Relaxed structures from a DFT study of Te on C's site at the coherent twin boundary on (111) in C (Fd-3m)

They can include metastable forms and reference structures, such as a clean host or a free molecule. Learned potentials proposed many of the starting structures, and made any amorphous part.

A guest at one site (C431Te), relaxed in r2SCAN:
432
Lattice="7.5515 -4.3599 0 0 8.7197 0 0 0 37.0507" pbc="T T T"
Te 0.162 0.094 0.104
C 2.465 0.006 1.507
C 5.011 -0.011 1.523
C 7.535 -0.023 1.524
C 1.238 2.131 1.507
C 3.759 2.17 1.516
C 2.496 4.344 1.523
C 3.747 6.537 1.524
C 6.262 -2.197 1.552
C 6.268 2.153 1.552
C 4.999 4.351 1.552
C 1.229 6.521 1.552
C 3.737 -0.738 2.034
C 6.267 -0.743 2.05
C 2.488 1.436 2.033
C 5.005 1.432 2.049
C 1.229 3.605 2.034
C 3.743 3.618 2.049
C 7.442 4.296 2.018
C 2.491 5.798 2.05
C 7.525 1.428 2.056
C 4.999 5.802 2.056
C 7.5 -2.92 2.182
C 6.203 3.581 2.182
C 1.222 7.955 2.182
C 3.736 -0.746 3.598
C 6.258 -0.744 3.606
C 2.479 1.431 3.597
C 4.992 1.428 3.609
C 7.514 1.426 3.613
C 1.222 3.608 3.598
C 3.733 3.609 3.609
C 2.485 5.791 3.606
C 4.993 5.794 3.613
C 7.505 -2.903 3.68
C 6.199 3.579 3.69
C 1.239 7.95 3.68
C 4.996 -1.471 4.116
C 7.512 -1.459 4.149
C 1.225 0.707 4.15
C 3.735 0.702 4.114
C 6.253 0.704 4.121
C 2.476 2.883 4.114
C 1.224 5.062 4.116
C 3.737 5.063 4.121
C 2.493 7.235 4.149
C 4.967 2.868 4.167
C 7.503 2.868 4.164
C 6.235 5.064 4.164
C 4.997 -1.473 5.664
C 7.514 -1.462 5.679
C 1.225 0.707 5.678
C 3.737 0.703 5.664
C 6.254 0.705 5.667
C 2.478 2.884 5.664
C 4.978 2.874 5.69
C 7.509 2.875 5.686
C 1.223 5.063 5.664
C 3.738 5.063 5.667
C 6.244 5.065 5.686
C 2.491 7.238 5.679
C 6.254 -2.197 6.186
C 2.484 -0.023 6.185
C 4.997 -0.021 6.177
C 7.515 -0.016 6.185
C 1.222 2.163 6.185
C 3.73 2.154 6.19
C 6.249 2.153 6.193
C 2.48 4.337 6.177
C 4.99 4.335 6.193
C 7.512 4.337 6.187
C 1.225 6.514 6.186
C 3.744 6.516 6.185
C 6.259 -2.197 7.72
C 2.486 -0.02 7.72
C 5.001 -0.019 7.717
C 7.519 -0.016 7.72
C 1.226 2.162 7.72
C 3.737 2.157 7.723
C 6.256 2.158 7.723
C 2.484 4.34 7.717
C 4.997 4.339 7.723
C 7.518 4.34 7.72
C 1.227 6.518 7.72
C 3.746 6.519 7.72
C 7.519 -2.924 8.234
C 3.745 -0.746 8.234
C 6.261 -0.743 8.234
C 2.483 1.434 8.238
C 4.999 1.433 8.237
C 7.519 1.435 8.237
C 1.227 3.616 8.234
C 3.741 3.613 8.237
C 6.259 3.613 8.236
C 2.487 5.793 8.234
C 5.003 5.794 8.237
C 1.228 7.973 8.234
C 7.524 -2.922 9.794
C 3.749 -0.743 9.795
C 6.266 -0.741 9.795
C 2.489 1.437 9.796
C 5.006 1.437 9.796
C 7.525 1.438 9.796
C 1.232 3.618 9.795
C 3.747 3.617 9.796
C 6.266 3.617 9.795
C 2.491 5.797 9.795
C 5.008 5.797 9.796
C 1.232 7.977 9.794
C 6.268 -2.194 10.31
C 2.492 -0.015 10.31
C 5.009 -0.015 10.311
C 7.526 -0.015 10.31
C 1.233 2.165 10.31
C 3.749 2.164 10.311
C 6.267 2.165 10.311
C 2.491 4.345 10.311
C 5.008 4.345 10.311
C 7.526 4.345 10.31
C 1.234 6.525 10.31
C 3.751 6.525 10.31
C 6.272 -2.192 11.845
C 2.496 -0.013 11.845
C 5.013 -0.012 11.845
C 7.531 -0.012 11.845
C 1.237 2.168 11.845
C 3.755 2.168 11.845
C 6.272 2.168 11.845
C 2.496 4.348 11.845
C 5.013 4.347 11.845
C 7.531 4.348 11.844
C 1.238 6.528 11.845
C 3.755 6.528 11.845
C 5.015 -1.465 12.357
C 7.532 -1.465 12.357
C 1.239 0.715 12.356
C 3.756 0.715 12.357
C 6.274 0.715 12.357
C 2.498 2.895 12.357
C 5.015 2.895 12.357
C 7.532 2.895 12.356
C 1.239 5.075 12.357
C 3.756 5.075 12.357
C 6.274 5.075 12.356
C 2.498 7.255 12.357
C 5.02 -1.462 13.892
C 7.537 -1.462 13.892
C 1.244 0.718 13.892
C 3.761 0.718 13.892
C 6.278 0.718 13.892
C 2.502 2.898 13.892
C 5.02 2.898 13.892
C 7.537 2.898 13.892
C 1.244 5.078 13.892
C 3.761 5.078 13.892
C 6.278 5.078 13.892
C 2.503 7.258 13.892
C 7.538 -2.914 14.404
C 3.763 -0.735 14.404
C 6.28 -0.735 14.404
C 2.504 1.445 14.404
C 5.021 1.445 14.404
C 7.538 1.445 14.404
C 1.245 3.625 14.404
C 3.762 3.625 14.404
C 6.28 3.625 14.404
C 2.504 5.805 14.404
C 5.021 5.805 14.404
C 1.245 7.985 14.404
C 7.543 -2.912 15.939
C 3.767 -0.732 15.939
C 6.284 -0.732 15.939
C 2.509 1.448 15.939
C 5.026 1.448 15.939
C 7.543 1.448 15.939
C 1.25 3.628 15.939
C 3.767 3.628 15.939
C 6.284 3.628 15.939
C 2.509 5.808 15.939
C 5.026 5.808 15.939
C 1.25 7.988 15.939
C 6.286 -2.184 16.451
C 2.51 -0.004 16.451
C 5.027 -0.004 16.451
C 7.544 -0.004 16.451
C 1.252 2.176 16.451
C 3.769 2.176 16.451
C 6.286 2.176 16.451
C 2.51 4.356 16.451
C 5.027 4.356 16.451
C 7.544 4.356 16.451
C 1.252 6.535 16.451
C 3.769 6.535 16.451
C 6.291 -2.182 17.987
C 2.515 -0.002 17.987
C 5.032 -0.002 17.987
C 7.549 -0.002 17.987
C 1.256 2.178 17.987
C 3.773 2.178 17.987
C 6.291 2.178 17.987
C 2.515 4.358 17.987
C 5.032 4.358 17.987
C 7.549 4.358 17.987
C 1.256 6.538 17.987
C 3.773 6.538 17.987
C 5.033 -1.454 18.498
C 7.551 -1.454 18.498
C 1.258 0.726 18.498
C 3.775 0.726 18.498
C 6.292 0.726 18.498
C 2.516 2.906 18.498
C 5.033 2.906 18.498
C 7.551 2.906 18.498
C 1.258 5.086 18.498
C 3.775 5.086 18.498
C 6.292 5.086 18.498
C 2.516 7.266 18.498
C 6.297 -3.631 20.034
C 2.521 -1.451 20.034
C 5.038 -1.451 20.034
C 1.262 0.729 20.034
C 3.78 0.729 20.034
C 6.297 0.729 20.034
C 0.004 2.909 20.034
C 2.521 2.909 20.034
C 5.038 2.909 20.034
C 1.262 5.088 20.034
C 3.78 5.088 20.034
C 0.004 7.268 20.034
C 5.04 -2.904 20.545
C 1.264 -0.724 20.545
C 3.781 -0.724 20.545
C 6.298 -0.724 20.545
C 0.005 1.456 20.545
C 2.522 1.456 20.545
C 5.04 1.456 20.545
C 1.264 3.636 20.545
C 3.781 3.636 20.545
C 6.298 3.636 20.545
C 0.005 5.816 20.545
C 2.522 5.816 20.545
C 5.044 -2.901 22.081
C 1.269 -0.721 22.081
C 3.786 -0.721 22.081
C 6.303 -0.721 22.081
C 0.01 1.459 22.081
C 2.527 1.459 22.081
C 5.044 1.459 22.081
C 1.269 3.639 22.081
C 3.786 3.639 22.081
C 6.303 3.639 22.081
C 0.01 5.819 22.081
C 2.527 5.819 22.081
C 3.787 -2.174 22.593
C 6.304 -2.173 22.593
C 0.012 0.006 22.593
C 2.529 0.006 22.593
C 5.046 0.006 22.593
C 1.27 2.186 22.593
C 3.787 2.186 22.593
C 6.304 2.186 22.593
C 0.012 4.366 22.593
C 2.529 4.366 22.593
C 5.046 4.366 22.593
C 1.27 6.546 22.593
C 3.792 -2.171 24.128
C 6.309 -2.171 24.128
C 0.016 0.009 24.128
C 2.533 0.009 24.128
C 5.051 0.009 24.128
C 1.275 2.189 24.128
C 3.792 2.189 24.128
C 6.309 2.189 24.128
C 0.016 4.369 24.128
C 2.533 4.369 24.128
C 5.051 4.369 24.128
C 1.275 6.549 24.128
C 6.311 -3.623 24.64
C 2.535 -1.443 24.64
C 5.052 -1.443 24.64
C 1.276 0.737 24.64
C 3.793 0.737 24.64
C 6.311 0.737 24.64
C 0.018 2.917 24.64
C 2.535 2.917 24.64
C 5.052 2.917 24.64
C 1.276 5.096 24.64
C 3.793 5.097 24.64
C 0.018 7.276 24.64
C 6.315 -3.62 26.174
C 2.54 -1.441 26.174
C 5.057 -1.441 26.174
C 1.281 0.739 26.175
C 3.798 0.739 26.174
C 6.315 0.739 26.174
C 0.022 2.919 26.174
C 2.54 2.919 26.174
C 5.057 2.919 26.174
C 1.281 5.099 26.174
C 3.798 5.099 26.174
C 0.023 7.279 26.174
C 5.058 -2.893 26.69
C 1.282 -0.713 26.69
C 3.8 -0.713 26.69
C 6.316 -0.713 26.69
C 0.024 1.467 26.69
C 2.541 1.467 26.69
C 5.058 1.467 26.689
C 1.282 3.647 26.69
C 3.8 3.647 26.689
C 6.318 3.647 26.689
C 0.024 5.827 26.69
C 2.541 5.826 26.69
C 1.288 -0.71 28.25
C 3.805 -0.71 28.249
C 6.322 -0.71 28.25
C 0.029 1.47 28.25
C 5.064 1.47 28.249
C 1.287 3.65 28.249
C 3.806 3.65 28.249
C 6.323 3.651 28.248
C 2.546 5.829 28.25
C 5.064 -2.89 28.25
C 2.546 1.47 28.25
C 0.029 5.83 28.25
C 6.324 -3.615 28.765
C 2.547 -1.436 28.764
C 5.064 -1.436 28.765
C 1.289 0.744 28.766
C 3.807 0.744 28.764
C 6.324 0.744 28.765
C 0.03 2.924 28.764
C 2.548 2.925 28.764
C 5.068 2.926 28.762
C 1.289 5.103 28.765
C 3.806 5.104 28.765
C 0.031 7.284 28.765
C 6.328 -3.613 30.301
C 2.551 -1.434 30.298
C 5.068 -1.433 30.3
C 1.293 0.746 30.301
C 3.813 0.747 30.298
C 6.328 0.746 30.301
C 0.034 2.926 30.298
C 2.554 2.928 30.298
C 5.074 2.929 30.293
C 1.293 5.105 30.3
C 3.81 5.107 30.301
C 0.036 7.286 30.301
C 3.808 -2.159 30.811
C 6.327 -2.159 30.812
C 0.036 0.02 30.816
C 2.555 0.019 30.809
C 5.071 0.02 30.813
C 1.294 2.202 30.809
C 3.822 2.206 30.801
C 6.331 2.201 30.811
C 0.035 4.377 30.811
C 2.553 4.381 30.813
C 5.072 4.382 30.811
C 1.294 6.558 30.812
C 3.809 -2.156 32.347
C 6.328 -2.156 32.349
C 2.563 0.025 32.342
C 1.303 2.207 32.342
C 3.831 2.212 32.326
C 6.335 2.2 32.349
C 0.038 4.376 32.347
C 5.073 4.386 32.349
C 1.297 6.558 32.349
C 0.039 0.022 32.356
C 5.074 0.023 32.351
C 2.557 4.383 32.351
C 2.586 1.493 32.821
C 5.062 -2.877 32.856
C 1.301 -0.708 32.86
C 3.815 -0.703 32.864
C 6.33 -0.706 32.867
C 0.037 1.48 32.86
C 5.083 1.479 32.858
C 1.299 3.655 32.864
C 3.823 3.662 32.858
C 6.331 3.655 32.869
C 0.039 5.823 32.856
C 2.554 5.834 32.867
C 2.603 1.503 34.323
C 5.053 -2.872 34.388
C 1.312 -0.707 34.396
C 3.818 -0.7 34.406
C 6.327 -0.707 34.413
C 0.044 1.489 34.396
C 5.085 1.475 34.401
C 1.303 3.656 34.406
C 3.82 3.665 34.401
C 6.323 3.65 34.416
C 0.039 5.811 34.388
C 2.551 5.832 34.413
C 1.372 0.792 34.821
C 6.293 -3.594 34.899
C 2.556 -1.435 34.925
C 5.063 -1.427 34.93
C 6.328 0.738 34.929
C 3.841 0.759 34.9
C 0.036 2.931 34.925
C 2.578 2.947 34.9
C 5.069 2.926 34.93
C 1.296 5.098 34.93
C 3.803 5.111 34.929
C 0.034 7.247 34.899
C 1.635 0.944 36.232
C 6.112 -3.514 36.41
C 0.013 7.05 36.41
C 2.545 -1.432 36.472
C 5.034 -1.41 36.497
C 6.308 0.705 36.497
C 3.863 0.756 36.465
C 0.033 2.92 36.472
C 5.057 2.92 36.488
C 2.586 2.967 36.465
C 1.296 5.065 36.497
C 3.765 5.11 36.497
C 2.633 0.055 36.941
C 1.364 2.252 36.941
C 3.781 -2.161 37.014
C 6.271 -2.132 37.011
C 5.061 0.011 37.007
C 6.29 2.137 37.013
C 3.811 2.2 37.002
C 0.02 4.355 37.014
C 2.54 4.377 37.007
C 4.996 4.378 37.013
C 1.289 6.497 37.011

A guest at one site (C431Te), relaxed in r2SCAN:
432
Lattice="7.5515 -4.3599 0 0 8.7197 0 0 0 37.0507" pbc="T T T"
Te 0 8.534 0.104
C 3.765 -2.153 1.524
C 5.038 0.027 1.523
C 3.788 2.207 1.524
C 6.326 2.223 1.507
C 0.001 4.38 1.516
C 2.516 4.387 1.523
C 1.228 6.583 1.507
C 6.283 -2.144 1.552
C 2.52 0.036 1.552
C 1.27 2.216 1.552
C 5.034 4.396 1.552
C 3.776 -0.695 2.05
C 6.291 -0.69 2.049
C 0.002 0.127 2.018
C 5.045 1.494 2.034
C 1.263 3.67 2.049
C 3.777 3.665 2.05
C 0.001 5.848 2.033
C 2.508 5.854 2.034
C 5.027 -2.869 2.056
C 2.527 1.49 2.056
C 1.274 -0.675 2.182
C 0.001 1.558 2.182
C 6.28 3.685 2.182
C 5.031 -2.86 3.613
C 3.78 -0.686 3.606
C 6.294 -0.676 3.609
C 2.523 1.5 3.613
C 5.038 1.499 3.598
C 1.26 3.684 3.609
C 3.774 3.674 3.605
C 0.001 5.859 3.597
C 2.515 5.858 3.598
C 1.287 -0.687 3.68
C 0.001 1.563 3.69
C 6.267 3.673 3.68
C 2.533 -1.415 4.149
C 5.036 -1.407 4.121
C 3.781 0.77 4.116
C 6.293 0.775 4.114
C 5.02 2.944 4.149
C 2.518 2.953 4.121
C 1.26 5.135 4.114
C 3.773 5.13 4.116
C 0.001 7.307 4.15
C 6.285 -3.571 4.164
C 1.269 0.789 4.164
C 0.001 2.985 4.167
C 6.288 -3.579 5.686
C 2.529 -1.415 5.679
C 5.036 -1.408 5.667
C 1.266 0.78 5.686
C 3.779 0.77 5.664
C 6.294 0.773 5.664
C 5.024 2.945 5.679
C 0.001 2.972 5.69
C 2.517 2.952 5.667
C 1.26 5.133 5.664
C 3.775 5.13 5.664
C 0.001 7.306 5.678
C 3.781 -2.139 6.185
C 6.293 -2.128 6.193
C 0.001 0.046 6.187
C 2.523 0.043 6.186
C 5.036 0.044 6.177
C 1.261 2.232 6.193
C 3.773 2.221 6.185
C 6.291 2.221 6.185
C 0.001 4.413 6.19
C 2.517 4.404 6.177
C 5.03 4.403 6.186
C 1.263 6.581 6.185
C 3.78 -2.142 7.72
C 6.293 -2.136 7.723
C 0.001 0.04 7.72
C 2.521 0.039 7.72
C 5.036 0.04 7.717
C 1.261 2.224 7.723
C 3.774 2.217 7.72
C 6.292 2.218 7.72
C 0.001 4.406 7.723
C 2.518 4.4 7.717
C 5.032 4.399 7.72
C 1.261 6.578 7.72
C 5.036 -2.868 8.237
C 1.261 -0.689 8.234
C 3.779 -0.689 8.234
C 6.294 -0.685 8.237
C 0.001 1.494 8.236
C 2.518 1.491 8.237
C 5.034 1.491 8.234
C 1.26 3.675 8.237
C 3.775 3.671 8.234
C 6.293 3.671 8.234
C 0.001 5.854 8.238
C 2.52 5.851 8.234
C 5.036 -2.875 9.796
C 1.26 -0.694 9.794
C 3.778 -0.695 9.795
C 6.294 -0.693 9.796
C 0.001 1.486 9.795
C 2.518 1.485 9.796
C 5.035 1.485 9.795
C 1.26 3.667 9.796
C 3.776 3.665 9.795
C 6.293 3.665 9.794
C 0.001 5.847 9.796
C 2.519 5.845 9.795
C 3.777 -2.149 10.31
C 6.294 -2.149 10.311
C 0.001 0.031 10.31
C 2.519 0.03 10.31
C 5.035 0.031 10.311
C 1.26 2.211 10.311
C 3.777 2.21 10.31
C 6.294 2.211 10.31
C 0.001 4.392 10.311
C 2.518 4.391 10.311
C 5.035 4.39 10.31
C 1.26 6.571 10.31
C 3.777 -2.155 11.845
C 6.294 -2.154 11.845
C 0.001 0.025 11.844
C 2.518 0.025 11.845
C 5.035 0.025 11.845
C 1.26 2.205 11.845
C 3.777 2.205 11.845
C 6.294 2.205 11.845
C 0.001 4.386 11.845
C 2.518 4.385 11.845
C 5.035 4.385 11.845
C 1.26 6.565 11.845
C 6.294 -3.61 12.356
C 2.518 -1.43 12.357
C 5.035 -1.43 12.357
C 1.26 0.75 12.356
C 3.777 0.75 12.357
C 6.294 0.75 12.357
C 0.001 2.93 12.357
C 2.518 2.93 12.357
C 5.035 2.93 12.357
C 1.26 5.11 12.357
C 3.777 5.11 12.357
C 0.001 7.29 12.356
C 6.294 -3.615 13.892
C 2.518 -1.435 13.892
C 5.035 -1.435 13.892
C 1.26 0.745 13.892
C 3.777 0.745 13.892
C 6.294 0.745 13.892
C 0.001 2.925 13.892
C 2.518 2.925 13.892
C 5.035 2.925 13.892
C 1.26 5.105 13.892
C 3.777 5.105 13.892
C 0.001 7.285 13.892
C 5.035 -2.89 14.404
C 1.26 -0.71 14.404
C 3.777 -0.71 14.404
C 6.294 -0.71 14.404
C 0.001 1.47 14.404
C 2.518 1.47 14.404
C 5.035 1.47 14.404
C 1.26 3.65 14.404
C 3.777 3.65 14.404
C 6.294 3.65 14.404
C 0.001 5.83 14.404
C 2.518 5.83 14.404
C 5.035 -2.895 15.939
C 1.26 -0.716 15.939
C 3.777 -0.716 15.939
C 6.294 -0.715 15.939
C 0.001 1.464 15.939
C 2.518 1.464 15.939
C 5.035 1.464 15.939
C 1.26 3.644 15.939
C 3.777 3.644 15.939
C 6.294 3.644 15.939
C 0.001 5.824 15.939
C 2.518 5.824 15.939
C 3.777 -2.17 16.451
C 6.294 -2.17 16.451
C 0.001 0.009 16.451
C 2.518 0.009 16.451
C 5.035 0.009 16.451
C 1.26 2.189 16.451
C 3.777 2.189 16.451
C 6.294 2.189 16.451
C 0.001 4.369 16.451
C 2.518 4.369 16.451
C 5.035 4.369 16.451
C 1.26 6.549 16.451
C 3.777 -2.176 17.987
C 6.294 -2.176 17.987
C 0.001 0.004 17.987
C 2.518 0.004 17.987
C 5.035 0.004 17.987
C 1.26 2.184 17.987
C 3.777 2.184 17.987
C 6.294 2.184 17.987
C 0.001 4.364 17.987
C 2.518 4.364 17.987
C 5.035 4.364 17.987
C 1.26 6.544 17.987
C 6.294 -3.631 18.498
C 2.518 -1.451 18.498
C 5.035 -1.451 18.498
C 1.26 0.729 18.498
C 3.777 0.729 18.498
C 6.294 0.729 18.498
C 0.001 2.909 18.498
C 2.518 2.909 18.498
C 5.035 2.909 18.498
C 1.26 5.089 18.498
C 3.777 5.089 18.498
C 0.001 7.269 18.498
C 5.035 -1.456 20.034
C 1.26 0.724 20.034
C 3.777 0.724 20.034
C 6.294 0.724 20.034
C 0.001 2.903 20.034
C 2.518 2.903 20.034
C 5.035 2.903 20.034
C 1.26 5.083 20.034
C 3.777 5.083 20.034
C 6.294 5.083 20.034
C 0.001 7.263 20.034
C 2.518 7.263 20.034
C 3.777 -0.731 20.545
C 6.294 -0.731 20.545
C 0.001 1.448 20.545
C 2.518 1.448 20.545
C 5.035 1.448 20.545
C 1.26 3.628 20.545
C 3.777 3.628 20.545
C 6.294 3.628 20.545
C 0.001 5.808 20.545
C 2.518 5.808 20.545
C 5.035 5.808 20.545
C 1.26 7.988 20.545
C 3.777 -0.737 22.081
C 6.294 -0.737 22.081
C 0.001 1.443 22.081
C 2.518 1.443 22.081
C 5.035 1.443 22.081
C 1.26 3.623 22.081
C 3.777 3.623 22.081
C 6.294 3.623 22.081
C 0.001 5.803 22.081
C 2.518 5.803 22.081
C 5.035 5.803 22.081
C 1.26 7.983 22.081
C 6.294 -2.192 22.593
C 2.518 -0.012 22.593
C 5.035 -0.012 22.593
C 1.26 2.168 22.593
C 3.777 2.168 22.593
C 6.294 2.168 22.593
C 0.001 4.348 22.593
C 2.518 4.348 22.593
C 5.035 4.348 22.593
C 1.26 6.528 22.593
C 3.777 6.528 22.593
C 0.001 8.708 22.593
C 6.294 -2.197 24.128
C 2.518 -0.017 24.128
C 5.035 -0.017 24.128
C 1.26 2.162 24.128
C 3.777 2.163 24.128
C 6.294 2.163 24.128
C 0.001 4.342 24.128
C 2.518 4.342 24.128
C 5.035 4.342 24.128
C 1.26 6.522 24.128
C 3.777 6.522 24.128
C 0.001 8.702 24.128
C 5.035 -1.472 24.64
C 1.26 0.707 24.64
C 3.777 0.708 24.64
C 6.294 0.708 24.64
C 0.001 2.887 24.64
C 2.518 2.887 24.64
C 5.035 2.888 24.64
C 1.26 5.067 24.64
C 3.777 5.067 24.64
C 6.294 5.067 24.64
C 0.001 7.247 24.64
C 2.518 7.247 24.64
C 5.035 -1.478 26.174
C 1.26 0.702 26.174
C 3.777 0.702 26.174
C 6.294 0.702 26.174
C 0.001 2.882 26.174
C 2.518 2.882 26.174
C 5.035 2.882 26.174
C 1.26 5.062 26.174
C 3.777 5.062 26.174
C 6.294 5.062 26.174
C 0.001 7.242 26.174
C 2.518 7.242 26.174
C 3.777 -0.753 26.69
C 6.294 -0.753 26.689
C 0.001 1.426 26.689
C 2.518 1.427 26.69
C 5.035 1.427 26.69
C 1.26 3.607 26.689
C 3.777 3.607 26.69
C 6.294 3.607 26.69
C 0.001 5.787 26.69
C 2.518 5.787 26.69
C 5.035 5.787 26.69
C 1.26 7.967 26.69
C 3.777 -0.759 28.25
C 6.294 -0.76 28.249
C 0.001 1.419 28.248
C 5.035 1.421 28.249
C 1.26 3.6 28.249
C 3.777 3.601 28.25
C 6.294 3.601 28.25
C 2.518 5.781 28.249
C 1.26 7.961 28.25
C 2.518 1.421 28.25
C 0.001 5.781 28.25
C 5.035 5.781 28.25
C 5.035 -1.487 28.765
C 1.26 0.692 28.765
C 3.777 0.693 28.765
C 6.293 0.692 28.764
C 0.001 2.869 28.762
C 2.518 2.873 28.765
C 5.035 2.873 28.764
C 1.26 5.052 28.764
C 3.776 5.053 28.765
C 6.294 5.052 28.765
C 0.001 7.233 28.766
C 2.518 7.233 28.764
C 5.035 -1.492 30.3
C 1.26 0.687 30.301
C 3.778 0.689 30.3
C 6.293 0.685 30.297
C 0.001 2.862 30.293
C 2.519 2.868 30.3
C 5.035 2.869 30.298
C 1.26 5.045 30.297
C 3.776 5.049 30.3
C 6.293 5.047 30.301
C 0.001 7.228 30.301
C 2.518 7.229 30.298
C 6.294 -2.223 30.811
C 2.52 -0.039 30.812
C 5.035 -0.04 30.813
C 1.26 2.137 30.811
C 3.779 2.142 30.811
C 6.292 2.139 30.809
C 0.001 4.308 30.801
C 2.518 4.319 30.813
C 5.034 4.321 30.812
C 1.261 6.499 30.809
C 3.774 6.502 30.811
C 0.001 8.68 30.815
C 6.291 -2.225 32.349
C 2.522 -0.041 32.349
C 1.263 2.134 32.349
C 3.781 2.14 32.347
C 6.293 2.129 32.342
C 0.001 4.297 32.326
C 5.031 4.319 32.349
C 1.261 6.489 32.342
C 3.772 6.5 32.347
C 5.035 -0.045 32.351
C 2.518 4.315 32.351
C 0.001 8.676 32.356
C 0.001 5.734 32.821
C 3.777 -0.768 32.867
C 6.292 -0.78 32.858
C 0.001 1.41 32.869
C 2.529 1.416 32.856
C 5.036 1.409 32.864
C 1.261 3.58 32.858
C 3.777 3.592 32.867
C 6.289 3.589 32.86
C 2.517 5.768 32.864
C 5.024 5.776 32.856
C 1.265 7.949 32.86
C 0.001 5.715 34.323
C 3.777 -0.764 34.413
C 6.288 -0.78 34.401
C 0.001 1.42 34.416
C 2.539 1.422 34.388
C 5.038 1.405 34.406
C 1.265 3.58 34.401
C 3.776 3.595 34.413
C 6.284 3.579 34.395
C 2.516 5.764 34.406
C 5.014 5.782 34.388
C 1.269 7.938 34.395
C 0.001 7.136 34.821
C 5.027 -1.488 34.929
C 1.293 0.708 34.899
C 3.786 0.69 34.93
C 6.289 0.656 34.9
C 0.001 2.868 34.93
C 2.526 2.872 34.929
C 5.032 2.865 34.925
C 1.264 5.015 34.9
C 3.768 5.049 34.93
C 6.26 5.068 34.899
C 2.521 7.225 34.925
C 0.001 6.833 36.232
C 1.453 0.824 36.41
C 6.099 5.185 36.409
C 5.009 -1.454 36.497
C 6.276 0.638 36.465
C 3.814 0.706 36.497
C 0.001 2.881 36.488
C 2.545 2.905 36.497
C 5.04 2.873 36.472
C 1.278 4.998 36.465
C 3.739 5.066 36.496
C 2.513 7.233 36.472
C 6.284 2.054 36.941
C 1.269 6.414 36.941
C 6.258 -2.154 37.013
C 2.571 -0.004 37.011
C 5.032 -0.027 37.007
C 1.295 2.205 37.013
C 3.791 2.167 37.014
C 0.001 4.321 37.002
C 2.521 4.333 37.007
C 4.983 4.356 37.011
C 3.763 6.527 37.014
